Relaxed surfaces of CrTiSbO6 (P42nm)

Miller indices refer to the conventional cell with roughly a = 4.7 Å, c = 9.2 Å. A slab's termination, or an adsorbate's site, needn't be the most stable one. Unless it was free, the lattice is the bulk crystal's, which may come from another functional.

A (110) slab with OH added as an adsorbate (Cr12HO73Sb12Ti12, net moment 0.1 μB), relaxed in r2SCAN+U with the first 36 atoms held:
110
Lattice="6.5147 0 0 0 18.1654 0 0 0 23.7697" pbc="T T F"
O 3.254 3.007 6.132
O 3.252 6.061 6.13
O 3.255 9.05 6.103
O 3.253 12.09 6.132
O 3.253 15.143 6.13
O 3.252 18.132 6.103
Ti 3.253 7.49 7.124
Ti 3.252 16.572 7.124
O 1.215 4.521 7.221
O 5.289 4.522 7.226
O 1.213 7.537 7.206
O 5.293 7.535 7.209
O 1.216 13.605 7.222
O 5.29 13.604 7.224
O 1.212 16.618 7.204
O 5.292 16.619 7.21
O 1.197 1.546 7.264
Sb 3.25 1.5 7.299
O 5.306 1.543 7.272
Cr 3.252 4.525 7.317
O 1.199 10.626 7.268
Sb 3.254 10.582 7.299
O 5.308 10.628 7.269
Cr 3.253 13.607 7.317
Cr 6.51 9.072 7.43
Cr 6.51 18.155 7.43
Ti 6.506 2.963 7.524
Sb 6.512 6.036 7.455
Ti 6.512 12.046 7.523
Sb 6.509 15.119 7.455
O 3.248 0.052 8.645
O 3.253 9.134 8.645
O 3.252 3 8.688
O 3.25 6.104 8.666
O 3.251 12.082 8.688
O 3.252 15.187 8.666
O 6.513 9.065 9.349
O 0.006 18.155 9.343
O 0.002 3.018 9.356
O 0.001 6.076 9.376
O 0.001 12.106 9.353
O 0.002 15.166 9.375
Cr 3.261 0.041 10.63
O 1.946 1.573 10.65
O 4.568 1.571 10.623
Ti 3.259 3.034 10.622
O 1.976 4.544 10.639
O 4.536 4.548 10.625
Cr 6.512 4.557 10.628
Sb 3.255 6.088 10.633
O 1.937 7.591 10.642
O 4.573 7.591 10.638
Ti 6.514 7.556 10.635
Cr 3.256 9.125 10.632
O 1.939 10.646 10.637
O 4.572 10.646 10.632
Sb 6.513 10.571 10.633
Ti 3.255 12.134 10.627
O 1.978 13.627 10.637
O 4.535 13.622 10.624
Cr 6.513 13.657 10.619
Sb 3.259 15.18 10.633
O 4.572 16.677 10.633
Sb -0.001 1.471 10.652
Ti 0.001 16.675 10.693
O 1.944 16.676 10.653
O 6.497 3.035 11.898
O 6.51 6.073 11.888
O 6.511 9.069 11.92
O 6.511 12.112 11.904
O 6.501 15.142 11.886
O 6.503 18.151 11.929
O 3.292 0.045 12.609
O 3.286 3.019 12.59
O 3.259 6.09 12.613
O 3.259 9.124 12.623
O 3.261 12.078 12.585
O 3.281 15.164 12.607
Ti 6.513 2.959 13.735
Ti 0 12.059 13.734
Sb 0.002 6.043 13.81
Cr 0 9.081 13.839
Sb 0.002 15.129 13.812
Sb 3.271 1.496 13.924
O 1.244 1.611 13.935
O 5.295 1.596 14.024
O 1.227 4.537 14.036
Cr 3.261 4.538 13.951
O 5.291 4.541 14.048
O 1.208 10.635 14.002
Sb 3.258 10.58 13.955
O 5.308 10.634 14.007
O 1.222 13.599 14.032
Cr 3.26 13.607 13.95
O 5.297 13.6 14.044
O 1.252 16.589 13.989
O 1.22 7.544 14.057
Ti 3.259 7.499 14.149
O 5.298 7.544 14.061
Ti 3.271 16.562 14.143
O 5.295 16.602 14.07
Cr 0.034 18.161 14.09
O 3.241 3.052 15.123
O 3.255 6.062 15.138
O 3.256 12.1 15.134
O 3.249 15.132 15.138
O 3.195 18.155 15.148
O 3.257 9.058 15.165
O 0.164 0.052 15.925
H 1.104 0.004 16.171

A (110) slab with O added as an adsorbate (Cr12O73Sb12Ti12), relaxed in r2SCAN+U with the first 36 atoms held:
109
Lattice="6.5147 0 0 0 18.1654 0 0 0 23.7697" pbc="T T F"
O 3.254 3.007 6.132
O 3.252 6.061 6.13
O 3.255 9.05 6.103
O 3.253 12.09 6.132
O 3.253 15.143 6.13
O 3.252 18.132 6.103
Ti 3.253 7.49 7.124
Ti 3.252 16.572 7.124
O 1.215 4.521 7.221
O 5.289 4.522 7.226
O 1.213 7.537 7.206
O 5.293 7.535 7.209
O 1.216 13.605 7.222
O 5.29 13.604 7.224
O 1.212 16.618 7.204
O 5.292 16.619 7.21
O 1.197 1.546 7.264
Sb 3.25 1.5 7.299
O 5.306 1.543 7.272
Cr 3.252 4.525 7.317
O 1.199 10.626 7.268
Sb 3.254 10.582 7.299
O 5.308 10.628 7.269
Cr 3.253 13.607 7.317
Cr 6.51 9.072 7.43
Cr 6.51 18.155 7.43
Ti 6.506 2.963 7.524
Sb 6.512 6.036 7.455
Ti 6.512 12.046 7.523
Sb 6.509 15.119 7.455
O 3.248 0.052 8.645
O 3.253 9.134 8.645
O 3.252 3 8.688
O 3.25 6.104 8.666
O 3.251 12.082 8.688
O 3.252 15.187 8.666
O 0.024 9.05 9.347
O 0.022 18.147 9.343
O 0.021 3.037 9.354
O 0.028 6.078 9.39
O 0.016 12.11 9.354
O 0.008 15.152 9.377
Cr 3.259 0.042 10.63
Sb 0 1.487 10.623
O 4.573 1.545 10.578
Ti 3.281 3.039 10.622
O 4.554 4.549 10.601
Sb 3.283 6.091 10.629
O 4.589 7.598 10.613
Cr 3.277 9.12 10.606
Sb 0.006 10.552 10.604
O 4.574 10.652 10.603
Ti 3.265 12.126 10.617
Cr 0.003 13.643 10.633
O 1.982 13.623 10.648
O 4.541 13.623 10.621
Sb 3.262 15.177 10.634
Ti 0.002 16.642 10.637
O 1.94 16.673 10.647
O 4.581 16.678 10.618
O 1.946 1.579 10.669
O 1.999 4.548 10.681
Cr 0.011 4.575 10.668
Ti 0.016 7.503 10.718
O 1.964 7.593 10.675
O 1.953 10.639 10.663
O 6.432 3.008 11.88
O 6.464 9.088 11.907
O 6.504 12.096 11.898
O 6.505 15.152 11.887
O 6.506 18.149 11.909
O 6.491 6.077 11.963
O 3.29 0.043 12.619
O 3.424 2.992 12.574
O 3.387 6.123 12.615
O 3.375 9.141 12.64
O 3.301 12.09 12.589
O 3.29 15.187 12.602
Ti 6.51 2.993 13.717
O 1.32 4.394 13.672
O 1.332 7.668 13.698
Ti 0.028 12.059 13.726
Cr 0.022 0.005 13.832
Cr 0.019 9.076 13.813
Sb 0.008 15.131 13.811
O 1.224 1.558 13.936
Cr 3.273 4.481 13.902
O 1.241 10.629 13.942
Sb 3.281 1.491 13.963
O 5.329 1.522 14.045
Sb 0.213 6.036 13.992
Ti 3.287 7.636 13.969
Sb 3.291 10.648 13.984
O 1.236 13.613 14.019
Cr 3.275 13.633 13.954
O 1.238 16.618 14.027
O 5.333 10.65 14.057
O 5.313 13.607 14.05
Ti 3.272 16.582 14.143
O 5.313 16.629 14.082
O 5.394 4.563 14.2
O 5.369 7.492 14.203
O 3.237 3.018 15.114
O 2.729 6.075 15.148
O 3.266 9.055 15.122
O 3.264 15.153 15.141
O 3.243 12.126 15.169
O 3.238 18.134 15.169
O 1.394 6.018 15.69

A (110) slab with O added as an adsorbate (Cr12O73Sb12Ti12, net moment 2 μB), relaxed in r2SCAN+U with the first 36 atoms held:
109
Lattice="6.5147 0 0 0 18.1654 0 0 0 23.7697" pbc="T T F"
O 3.254 3.007 6.132
O 3.252 6.061 6.13
O 3.255 9.05 6.103
O 3.253 12.09 6.132
O 3.253 15.143 6.13
O 3.252 18.132 6.103
Ti 3.253 7.49 7.124
Ti 3.252 16.572 7.124
O 1.215 4.521 7.221
O 5.289 4.522 7.226
O 1.213 7.537 7.206
O 5.293 7.535 7.209
O 1.216 13.605 7.222
O 5.29 13.604 7.224
O 1.212 16.618 7.204
O 5.292 16.619 7.21
O 1.197 1.546 7.264
Sb 3.25 1.5 7.299
O 5.306 1.543 7.272
Cr 3.252 4.525 7.317
O 1.199 10.626 7.268
Sb 3.254 10.582 7.299
O 5.308 10.628 7.269
Cr 3.253 13.607 7.317
Cr 6.51 9.072 7.43
Cr 6.51 18.155 7.43
Ti 6.506 2.963 7.524
Sb 6.512 6.036 7.455
Ti 6.512 12.046 7.523
Sb 6.509 15.119 7.455
O 3.248 0.052 8.645
O 3.253 9.134 8.645
O 3.252 3 8.688
O 3.25 6.104 8.666
O 3.251 12.082 8.688
O 3.252 15.187 8.666
O 6.512 18.157 9.328
O 6.511 3.017 9.362
O 6.511 6.071 9.379
O 6.51 9.069 9.352
O 6.511 12.112 9.359
O 6.511 15.166 9.376
Cr 3.252 0.043 10.629
Sb 6.51 1.461 10.641
O 1.94 1.573 10.635
O 4.566 1.572 10.633
Ti 3.253 3.033 10.614
O 1.972 4.541 10.64
O 4.534 4.542 10.638
Cr 6.51 4.556 10.629
Sb 3.253 6.09 10.634
O 1.933 7.594 10.639
O 4.573 7.594 10.638
Ti 6.51 7.56 10.632
Cr 3.253 9.129 10.634
Sb 6.51 10.576 10.636
O 1.936 10.651 10.639
O 4.57 10.651 10.639
Ti 3.253 12.14 10.628
O 1.974 13.634 10.641
O 4.532 13.634 10.64
Cr 6.511 13.665 10.62
Sb 3.253 15.189 10.625
O 1.941 16.683 10.639
O 4.565 16.683 10.637
Ti 6.511 16.699 10.688
O 6.51 3.022 11.915
O 6.51 6.066 11.89
O 6.51 9.069 11.922
O 6.51 12.118 11.915
O 6.51 15.163 11.891
O 6.51 18.144 11.905
O 3.254 0.04 12.623
O 3.254 2.983 12.592
O 3.254 6.095 12.606
O 3.253 9.134 12.625
O 3.253 12.09 12.584
O 3.254 15.204 12.607
Ti 6.513 2.951 13.726
Ti 6.511 12.055 13.742
Sb 6.51 6.027 13.808
Cr 6.511 9.072 13.839
Sb 6.511 15.14 13.797
Cr 3.254 4.514 13.947
Cr 3.253 13.62 13.948
O 1.179 1.482 14.008
Sb 3.254 1.482 13.955
O 5.329 1.484 14.01
O 1.214 4.5 14.04
O 5.293 4.499 14.041
O 1.197 10.635 14
Sb 3.254 10.588 13.965
O 5.31 10.634 14
O 1.217 13.632 14.045
O 5.29 13.631 14.046
O 1.212 7.527 14.063
Ti 3.253 7.487 14.143
O 5.294 7.528 14.063
Ti 3.253 16.594 14.125
O 1.196 16.674 14.072
O 5.311 16.674 14.072
Cr 6.511 18.163 14.387
O 3.252 2.983 15.132
O 3.254 6.051 15.133
O 3.254 12.1 15.132
O 3.254 15.165 15.126
O 3.253 9.051 15.16
O 3.254 18.13 15.17
O 6.511 0.038 15.933

A (110) slab with O2H added as an adsorbate (Cr12HO74Sb12Ti12, net moment 0.3 μB), relaxed in r2SCAN+U with the first 36 atoms held:
111
Lattice="6.5147 0 0 0 18.1654 0 0 0 23.7697" pbc="T T F"
O 3.254 3.007 6.132
O 3.252 6.061 6.13
O 3.255 9.05 6.103
O 3.253 12.09 6.132
O 3.253 15.143 6.13
O 3.252 18.132 6.103
Ti 3.253 7.49 7.124
Ti 3.252 16.572 7.124
O 1.215 4.521 7.221
O 5.289 4.522 7.226
O 1.213 7.537 7.206
O 5.293 7.535 7.209
O 1.216 13.605 7.222
O 5.29 13.604 7.224
O 1.212 16.618 7.204
O 5.292 16.619 7.21
O 1.197 1.546 7.264
Sb 3.25 1.5 7.299
O 5.306 1.543 7.272
Cr 3.252 4.525 7.317
O 1.199 10.626 7.268
Sb 3.254 10.582 7.299
O 5.308 10.628 7.269
Cr 3.253 13.607 7.317
Cr 6.51 9.072 7.43
Cr 6.51 18.155 7.43
Ti 6.506 2.963 7.524
Sb 6.512 6.036 7.455
Ti 6.512 12.046 7.523
Sb 6.509 15.119 7.455
O 3.248 0.052 8.645
O 3.253 9.134 8.645
O 3.252 3 8.688
O 3.25 6.104 8.666
O 3.251 12.082 8.688
O 3.252 15.187 8.666
O 0.003 12.098 9.35
O 0.006 18.144 9.341
O 0.003 3.03 9.354
O 0 6.072 9.38
O 0 9.062 9.351
O 0.003 15.172 9.38
Cr 3.262 0.044 10.619
Sb -0.001 1.47 10.621
O 1.949 1.581 10.636
O 4.565 1.584 10.609
Ti 3.258 3.026 10.617
O 1.976 4.543 10.645
O 4.537 4.546 10.635
Cr 6.513 4.555 10.64
Sb 3.255 6.084 10.635
O 1.938 7.587 10.648
O 4.572 7.588 10.644
Ti 6.512 7.555 10.637
Cr 3.254 9.124 10.633
O 1.939 10.645 10.646
O 4.57 10.641 10.634
Sb 6.512 10.57 10.636
Ti 3.256 12.139 10.623
O 1.98 13.618 10.628
O 4.536 13.612 10.605
Cr 6.513 13.656 10.62
Sb 3.263 15.176 10.627
O 4.573 16.675 10.642
O 1.949 16.673 10.657
Ti 0.005 16.641 10.753
O 6.496 0.026 11.916
O 6.506 3.015 11.908
O 6.512 6.073 11.895
O 6.512 9.068 11.926
O 6.501 12.111 11.905
O 6.496 15.104 11.9
O 3.299 0.086 12.583
O 3.281 3.02 12.61
O 3.26 6.084 12.623
O 3.254 9.124 12.626
O 3.277 12.087 12.596
O 3.293 15.118 12.59
Ti 0.01 2.942 13.745
Ti 6.49 12.088 13.734
O 1.296 16.636 13.67
Sb 0.004 6.044 13.816
Cr 0.002 9.093 13.845
O 5.266 16.603 13.844
Sb 3.277 1.497 13.932
Sb 3.25 10.588 13.949
Sb 0.038 15.16 13.885
O 1.247 1.595 14.037
O 1.232 4.536 14.045
Cr 3.265 4.545 13.957
O 5.301 10.638 14.02
O 1.204 10.655 14.013
O 1.231 13.591 14.031
Cr 3.255 13.621 13.956
Cr 0.036 18.086 14.016
O 5.306 1.591 14.095
O 5.296 4.537 14.052
O 1.221 7.547 14.063
O 5.299 7.548 14.067
O 5.306 13.624 14.081
Ti 3.276 16.594 14.06
Ti 3.26 7.509 14.154
O 3.258 3.081 15.136
O 3.261 6.066 15.142
O 3.264 12.121 15.14
O 3.145 15.191 15.12
O 3.247 18.134 15.115
O 3.251 9.07 15.168
O 0.144 17.493 15.874
O 0.284 16.042 15.977
H 1.244 15.942 16.162

A (110) slab with O2H added as an adsorbate (Cr12HO74Sb12Ti12, net moment 1 μB), relaxed in r2SCAN+U with the first 36 atoms held:
111
Lattice="6.5147 0 0 0 18.1654 0 0 0 23.7697" pbc="T T F"
O 3.254 3.007 6.132
O 3.252 6.061 6.13
O 3.255 9.05 6.103
O 3.253 12.09 6.132
O 3.253 15.143 6.13
O 3.252 18.132 6.103
Ti 3.253 7.49 7.124
Ti 3.252 16.572 7.124
O 1.215 4.521 7.221
O 5.289 4.522 7.226
O 1.213 7.537 7.206
O 5.293 7.535 7.209
O 1.216 13.605 7.222
O 5.29 13.604 7.224
O 1.212 16.618 7.204
O 5.292 16.619 7.21
O 1.197 1.546 7.264
Sb 3.25 1.5 7.299
O 5.306 1.543 7.272
Cr 3.252 4.525 7.317
O 1.199 10.626 7.268
Sb 3.254 10.582 7.299
O 5.308 10.628 7.269
Cr 3.253 13.607 7.317
Cr 6.51 9.072 7.43
Cr 6.51 18.155 7.43
Ti 6.506 2.963 7.524
Sb 6.512 6.036 7.455
Ti 6.512 12.046 7.523
Sb 6.509 15.119 7.455
O 3.248 0.052 8.645
O 3.253 9.134 8.645
O 3.252 3 8.688
O 3.25 6.104 8.666
O 3.251 12.082 8.688
O 3.252 15.187 8.666
O 6.51 0.023 9.356
O 6.51 3.017 9.361
O 6.51 6.076 9.379
O 6.51 9.067 9.351
O 6.511 12.112 9.359
O 6.511 15.153 9.373
Cr 3.251 0.024 10.594
Ti 3.251 3.035 10.599
O 1.977 4.545 10.64
O 4.527 4.544 10.64
Cr 6.509 4.548 10.647
Sb 3.252 6.089 10.628
O 1.936 7.591 10.647
O 4.568 7.592 10.644
Ti 6.509 7.555 10.629
Cr 3.252 9.127 10.637
O 1.936 10.647 10.64
O 4.568 10.647 10.638
Sb 6.51 10.575 10.636
Ti 3.252 12.135 10.629
O 1.973 13.629 10.642
O 4.531 13.629 10.64
Cr 6.51 13.662 10.636
Sb 3.252 15.18 10.631
O 1.934 16.668 10.604
O 4.57 16.668 10.602
Ti 6.509 16.675 10.642
Sb 6.509 1.502 10.703
O 1.949 1.57 10.656
O 4.554 1.571 10.656
O 6.51 3.063 11.929
O 6.505 6.075 11.895
O 6.509 9.07 11.919
O 6.509 12.116 11.911
O 6.509 15.172 11.896
O 6.508 18.113 11.919
O 3.253 18.112 12.544
O 3.243 3.041 12.622
O 3.256 6.106 12.615
O 3.252 9.134 12.639
O 3.253 12.089 12.584
O 3.252 15.193 12.613
O 1.259 1.559 13.744
O 5.244 1.569 13.738
Ti 6.508 12.075 13.743
Sb 3.253 1.432 13.775
Sb 6.506 6.048 13.812
Cr 6.509 9.092 13.836
Sb 6.511 15.158 13.822
Ti 0.006 2.937 13.869
Cr 3.256 4.608 13.92
Cr 6.505 0.057 13.97
O 1.198 10.642 14.002
Sb 3.251 10.604 13.97
O 5.305 10.642 14.003
O 1.212 13.624 14.041
Cr 3.252 13.616 13.955
O 5.293 13.624 14.042
O 5.279 4.546 14.083
O 1.225 4.55 14.062
O 1.212 7.549 14.064
O 5.289 7.552 14.064
O 1.219 16.639 14.114
Ti 3.253 16.555 14.143
O 5.285 16.635 14.113
Ti 3.251 7.534 14.153
O 3.261 0.039 15.101
O 3.2 2.961 15.133
O 3.253 6.081 15.145
O 3.252 12.102 15.146
O 3.251 9.069 15.178
O 3.252 15.144 15.152
O 6.49 0.766 15.85
O 6.484 2.071 15.866
H 3.595 2.827 16

A (110) slab with O2H added as an adsorbate (Cr12HO74Sb12Ti12, net moment 0.8 μB), relaxed in r2SCAN+U with the first 36 atoms held:
111
Lattice="6.5147 0 0 0 18.1654 0 0 0 23.7697" pbc="T T F"
O 3.254 3.007 6.132
O 3.252 6.061 6.13
O 3.255 9.05 6.103
O 3.253 12.09 6.132
O 3.253 15.143 6.13
O 3.252 18.132 6.103
Ti 3.253 7.49 7.124
Ti 3.252 16.572 7.124
O 1.215 4.521 7.221
O 5.289 4.522 7.226
O 1.213 7.537 7.206
O 5.293 7.535 7.209
O 1.216 13.605 7.222
O 5.29 13.604 7.224
O 1.212 16.618 7.204
O 5.292 16.619 7.21
O 1.197 1.546 7.264
Sb 3.25 1.5 7.299
O 5.306 1.543 7.272
Cr 3.252 4.525 7.317
O 1.199 10.626 7.268
Sb 3.254 10.582 7.299
O 5.308 10.628 7.269
Cr 3.253 13.607 7.317
Cr 6.51 9.072 7.43
Cr 6.51 18.155 7.43
Ti 6.506 2.963 7.524
Sb 6.512 6.036 7.455
Ti 6.512 12.046 7.523
Sb 6.509 15.119 7.455
O 3.248 0.052 8.645
O 3.253 9.134 8.645
O 3.252 3 8.688
O 3.25 6.104 8.666
O 3.251 12.082 8.688
O 3.252 15.187 8.666
O 6.51 9.067 9.348
O 6.51 18.151 9.348
O 6.51 3.018 9.356
O 6.511 6.075 9.376
O 6.511 12.105 9.354
O 6.51 15.163 9.376
Cr 3.251 0.044 10.635
Sb 6.51 1.476 10.649
O 1.938 1.567 10.636
O 4.567 1.567 10.638
Ti 3.252 3.041 10.633
O 1.972 4.547 10.632
O 4.533 4.546 10.632
Cr 6.51 4.56 10.627
Sb 3.253 6.093 10.635
O 1.933 7.596 10.636
O 4.572 7.596 10.635
Ti 6.51 7.556 10.634
Cr 3.253 9.127 10.634
O 1.935 10.647 10.635
O 4.57 10.648 10.634
Sb 6.51 10.569 10.632
Ti 3.252 12.131 10.633
O 1.972 13.626 10.63
O 4.532 13.627 10.631
Cr 6.51 13.649 10.62
Sb 3.252 15.179 10.633
O 1.934 16.678 10.64
O 4.57 16.678 10.641
Ti 6.51 16.66 10.664
O 6.512 3.035 11.899
O 6.509 6.072 11.887
O 6.509 9.068 11.918
O 6.51 12.11 11.905
O 6.512 15.142 11.879
O 6.511 18.148 11.937
O 3.249 0.051 12.622
O 3.249 3.009 12.584
O 3.252 6.103 12.606
O 3.253 9.133 12.625
O 3.252 12.081 12.584
O 3.247 15.175 12.603
Ti 6.512 2.963 13.732
Ti 6.51 12.047 13.736
Sb 6.508 6.038 13.809
Cr 6.509 9.074 13.836
Sb 6.51 15.115 13.799
Sb 3.251 1.502 13.958
O 1.206 1.569 13.978
O 5.295 1.574 13.97
O 1.216 4.53 14.046
Cr 3.252 4.53 13.954
O 5.287 4.529 14.046
O 1.199 10.628 14.002
Sb 3.252 10.582 13.968
O 5.306 10.628 14.002
O 1.215 13.599 14.047
Cr 3.252 13.606 13.953
O 5.29 13.6 14.045
O 1.218 16.602 14.03
O 5.279 16.599 14.011
Cr 6.504 18.151 13.965
O 1.212 7.538 14.061
Ti 3.252 7.492 14.145
O 5.292 7.539 14.061
Ti 3.25 16.568 14.132
O 3.252 3.013 15.14
O 3.252 6.065 15.144
O 3.252 12.09 15.142
O 3.254 15.146 15.143
O 3.252 9.052 15.169
O 3.259 18.134 15.162
O 6.451 0.111 15.927
O 6.473 17.093 16.564
H 6.4 17.351 17.501

A (110) slab with O2H added as an adsorbate (Cr12HO74Sb12Ti12, net moment 0.8 μB), relaxed in r2SCAN+U with the first 36 atoms held:
111
Lattice="6.5147 0 0 0 18.1654 0 0 0 23.7697" pbc="T T F"
O 3.254 3.007 6.132
O 3.252 6.061 6.13
O 3.255 9.05 6.103
O 3.253 12.09 6.132
O 3.253 15.143 6.13
O 3.252 18.132 6.103
Ti 3.253 7.49 7.124
Ti 3.252 16.572 7.124
O 1.215 4.521 7.221
O 5.289 4.522 7.226
O 1.213 7.537 7.206
O 5.293 7.535 7.209
O 1.216 13.605 7.222
O 5.29 13.604 7.224
O 1.212 16.618 7.204
O 5.292 16.619 7.21
O 1.197 1.546 7.264
Sb 3.25 1.5 7.299
O 5.306 1.543 7.272
Cr 3.252 4.525 7.317
O 1.199 10.626 7.268
Sb 3.254 10.582 7.299
O 5.308 10.628 7.269
Cr 3.253 13.607 7.317
Cr 6.51 9.072 7.43
Cr 6.51 18.155 7.43
Ti 6.506 2.963 7.524
Sb 6.512 6.036 7.455
Ti 6.512 12.046 7.523
Sb 6.509 15.119 7.455
O 3.248 0.052 8.645
O 3.253 9.134 8.645
O 3.252 3 8.688
O 3.25 6.104 8.666
O 3.251 12.082 8.688
O 3.252 15.187 8.666
O 6.511 9.067 9.348
O 6.513 18.151 9.348
O 6.512 3.018 9.356
O 6.512 6.075 9.376
O 6.512 12.106 9.354
O 6.512 15.163 9.376
Cr 3.253 0.044 10.635
Sb 6.511 1.476 10.649
O 1.939 1.568 10.639
O 4.568 1.567 10.634
Ti 3.254 3.041 10.632
O 1.973 4.546 10.633
O 4.534 4.547 10.63
Cr 6.511 4.56 10.627
Sb 3.253 6.093 10.635
O 1.934 7.596 10.637
O 4.573 7.595 10.634
Ti 6.511 7.556 10.633
Cr 3.254 9.127 10.634
O 1.936 10.647 10.636
O 4.571 10.648 10.633
Sb 6.511 10.569 10.632
Ti 3.254 12.131 10.632
O 1.974 13.626 10.632
O 4.534 13.626 10.628
Cr 6.511 13.65 10.62
Sb 3.254 15.179 10.633
O 1.936 16.678 10.642
O 4.571 16.679 10.638
Ti 6.511 16.66 10.664
O 6.509 3.035 11.898
O 6.51 6.072 11.886
O 6.51 9.068 11.918
O 6.51 12.11 11.905
O 6.509 15.142 11.879
O 6.509 18.149 11.937
O 3.258 0.051 12.622
O 3.257 3.01 12.584
O 3.255 6.103 12.606
O 3.256 9.133 12.625
O 3.256 12.082 12.584
O 3.257 15.174 12.602
Ti 6.512 2.964 13.731
Ti 6.511 12.047 13.736
Sb 6.512 6.038 13.809
Cr 6.512 9.074 13.836
Sb 6.512 15.115 13.799
Sb 3.255 1.503 13.956
O 1.211 1.572 13.97
O 5.3 1.571 13.978
O 1.22 4.53 14.044
Cr 3.255 4.53 13.954
O 5.29 4.53 14.047
O 1.201 10.628 14
Sb 3.255 10.582 13.968
O 5.308 10.628 14.003
O 1.218 13.6 14.044
Cr 3.255 13.606 13.952
O 5.292 13.6 14.046
O 1.225 16.601 14.016
O 5.287 16.601 14.025
Cr 6.514 18.151 13.963
O 1.215 7.539 14.059
Ti 3.255 7.492 14.145
O 5.295 7.539 14.062
Ti 3.255 16.568 14.132
O 3.253 3.014 15.139
O 3.254 6.065 15.144
O 3.254 12.089 15.141
O 3.253 15.146 15.142
O 3.254 9.052 15.168
O 3.251 18.135 15.161
O 0.012 0.106 15.926
O 0.016 17.084 16.555
H 0.03 17.338 17.496

A (110) slab with OH added as an adsorbate (Cr12HO73Sb12Ti12, net moment 0.4 μB), relaxed in r2SCAN+U with the first 36 atoms held:
110
Lattice="6.5147 0 0 0 18.1654 0 0 0 23.7697" pbc="T T F"
O 3.254 3.007 6.132
O 3.252 6.061 6.13
O 3.255 9.05 6.103
O 3.253 12.09 6.132
O 3.253 15.143 6.13
O 3.252 18.132 6.103
Ti 3.253 7.49 7.124
Ti 3.252 16.572 7.124
O 1.215 4.521 7.221
O 5.289 4.522 7.226
O 1.213 7.537 7.206
O 5.293 7.535 7.209
O 1.216 13.605 7.222
O 5.29 13.604 7.224
O 1.212 16.618 7.204
O 5.292 16.619 7.21
O 1.197 1.546 7.264
Sb 3.25 1.5 7.299
O 5.306 1.543 7.272
Cr 3.252 4.525 7.317
O 1.199 10.626 7.268
Sb 3.254 10.582 7.299
O 5.308 10.628 7.269
Cr 3.253 13.607 7.317
Cr 6.51 9.072 7.43
Cr 6.51 18.155 7.43
Ti 6.506 2.963 7.524
Sb 6.512 6.036 7.455
Ti 6.512 12.046 7.523
Sb 6.509 15.119 7.455
O 3.248 0.052 8.645
O 3.253 9.134 8.645
O 3.252 3 8.688
O 3.25 6.104 8.666
O 3.251 12.082 8.688
O 3.252 15.187 8.666
O 6.507 9.071 9.343
O 6.501 0.03 9.37
O 6.499 3.025 9.352
O 6.506 6.068 9.374
O 6.509 12.108 9.354
O 6.504 15.154 9.371
Cr 3.24 0.038 10.617
O 1.939 1.56 10.625
Ti 3.24 3.03 10.633
O 1.972 4.545 10.629
O 4.52 4.543 10.646
Sb 3.248 6.082 10.632
Ti 6.51 7.538 10.618
O 1.937 7.594 10.629
O 4.566 7.589 10.639
Cr 3.252 9.12 10.629
O 1.937 10.648 10.634
O 4.567 10.65 10.637
Sb 6.509 10.565 10.631
Ti 3.251 12.127 10.626
O 1.972 13.623 10.632
O 4.529 13.624 10.637
Cr 6.508 13.655 10.63
Sb 3.249 15.176 10.635
O 1.928 16.665 10.61
O 4.565 16.67 10.627
Ti 6.506 16.686 10.598
O 4.545 1.558 10.65
Sb 6.499 1.551 10.737
Cr 6.504 4.529 10.679
O 0.011 6.096 11.877
O 6.51 9.071 11.916
O 6.51 12.11 11.905
O 6.512 15.165 11.875
O 0.009 18.128 11.923
O 6.509 3.051 11.965
O 3.203 -0.001 12.595
O 3.205 3.007 12.592
O 3.231 6.095 12.616
O 3.248 9.126 12.62
O 3.246 12.083 12.589
O 3.239 15.168 12.611
Ti 6.509 12.057 13.732
Sb 6.508 6.039 13.792
Cr 6.506 9.076 13.833
Sb 6.504 15.129 13.79
Cr 6.507 18.159 13.831
Sb 3.238 1.471 13.89
O 5.259 1.49 13.876
Cr 3.236 4.547 13.931
O 5.244 4.588 13.934
Sb 3.25 10.58 13.946
Cr 3.249 13.615 13.95
O 1.22 1.521 14.03
O 1.228 4.564 14.037
O 5.288 7.552 14.047
O 1.202 10.643 14.012
O 5.296 10.644 14.006
O 1.211 13.608 14.039
O 5.285 13.608 14.032
O 5.281 16.617 14.042
Ti 3.249 7.503 14.147
O 1.209 7.552 14.059
O 1.21 16.612 14.087
Ti 3.247 16.575 14.147
Ti 6.465 2.958 14.174
O 3.343 3.056 15.092
O 3.254 6.06 15.132
O 3.25 12.113 15.131
O 3.257 15.136 15.138
O 3.266 18.151 15.146
O 3.252 9.067 15.165
O 6.217 3.005 15.948
H 5.33 3.076 16.329
